Relaxed structures from a DFT study of gaseous Mo(NtBu)F; name: (tert-butylimido)fluoromolybdenum

They can include metastable forms and fragments. An ion may have rearranged or come apart. Learned potentials proposed many of the starting structures.

The neutral form of Mo(NtBu)F (4 C, 1 F, 9 H, 1 Mo and 1 N atoms, quartet), relaxed in ωB97X-D3(BJ):
16
pbc="F F F"
Mo 1.107 -2.673 0.731
C 0.441 1.297 0.987
C -0.051 0.173 0.066
C -1.582 0.075 0.102
C 0.443 0.393 -1.37
N 0.49 -1.076 0.558
H 0.046 2.269 0.654
H 0.11 1.119 2.021
H 1.541 1.346 0.98
H -1.931 -0.119 1.128
H -1.932 -0.745 -0.544
H -2.036 1.015 -0.25
H 1.543 0.429 -1.397
H 0.107 -0.427 -2.024
H 0.053 1.341 -1.772
F 1.652 -4.417 0.131

The cation of Mo(NtBu)F (4 C, 1 F, 9 H, 1 Mo and 1 N atoms, charge +1, triplet), relaxed in ωB97X-D3(BJ):
16
pbc="F F F"
Mo 1.583 -2.542 0.259
C 0.77 1.151 0.538
C -0.166 0.034 0.061
C -1.421 -0.08 0.931
C -0.505 0.169 -1.429
N 0.578 -1.224 0.204
H 0.249 2.114 0.438
H 1.043 1.016 1.596
H 1.686 1.187 -0.07
H -1.159 -0.221 1.99
H -2.061 -0.912 0.6
H -2 0.851 0.844
H 0.408 0.209 -2.041
H -1.137 -0.664 -1.771
H -1.062 1.106 -1.579
F 3.192 -2.195 -0.571

The anion of Mo(NtBu)F (4 C, 1 F, 9 H, 1 Mo and 1 N atoms, charge -1, triplet), relaxed in ωB97X-D3(BJ):
16
pbc="F F F"
Mo 1.32 -2.682 0.277
C 0.33 1.049 1.177
C -0.062 0.161 -0.014
C -1.584 -0.054 -0.031
C 0.391 0.814 -1.329
N 0.587 -1.114 0.122
H -0.148 2.044 1.115
H 0.029 0.564 2.119
H 1.424 1.178 1.201
H -1.9 -0.548 0.902
H -1.857 -0.715 -0.869
H -2.128 0.902 -0.134
H 1.486 0.941 -1.324
H 0.134 0.16 -2.177
H -0.085 1.8 -1.477
F 2.062 -4.5 0.443
